Relaxed crystal structures

NiNbO3F (Cc), relaxed in r2SCAN+U:
{"group": "Cc", "cell": {"a": 6.101, "b": 9.463, "c": 5.658, "beta": 122.8}, "sites": [["Ni", "4a", 0, 0.8834, 0], ["Nb", "4a", 0.5225, 0.8799, 0.0656], ["O", "4a", 0.8364, 0.9701, 0.1947], ["F", "4a", 0.6407, 0.7746, 0.8062], ["O", "4a", 0.3624, 0.9782, 0.217], ["O", "4a", 0.1633, 0.7782, 0.8129]]}

NaNiO2 (C2/c), relaxed in r2SCAN+U:
{"group": "C2/c", "cell": {"a": 4.983, "b": 3.01, "c": 10.594, "beta": 100.07}, "sites": [["Ni", "4c", 0.25, 0.25, 0], ["Na", "4e", 0, 0.2863, 0.25], ["O", "8f", 0.6066, 0.2856, 0.0984]]}

NiMoO3F (Cc), relaxed in r2SCAN+U:
{"group": "Cc", "cell": {"a": 6.187, "b": 9.266, "c": 5.561, "beta": 123.6}, "sites": [["Ni", "4a", 0, 0.8891, 0], ["Mo", "4a", 0.5175, 0.8772, 0.0409], ["O", "4a", 0.8317, 0.9681, 0.1936], ["F", "4a", 0.6547, 0.7716, 0.806], ["O", "4a", 0.3592, 0.9862, 0.1931], ["O", "4a", 0.1321, 0.7794, 0.7791]]}

NiO(OH) (Pmn21), relaxed in r2SCAN+U:
{"group": "Pmn2_1", "cell": {"a": 2.89, "b": 4.247, "c": 4.83}, "sites": [["Ni", "2a", 0, 0.2391, 0], ["O", "2a", 0, 0.4969, 0.3545], ["O", "2a", 0, 0.0049, 0.6467], ["H", "2a", 0, 0.3005, 0.4803]]}
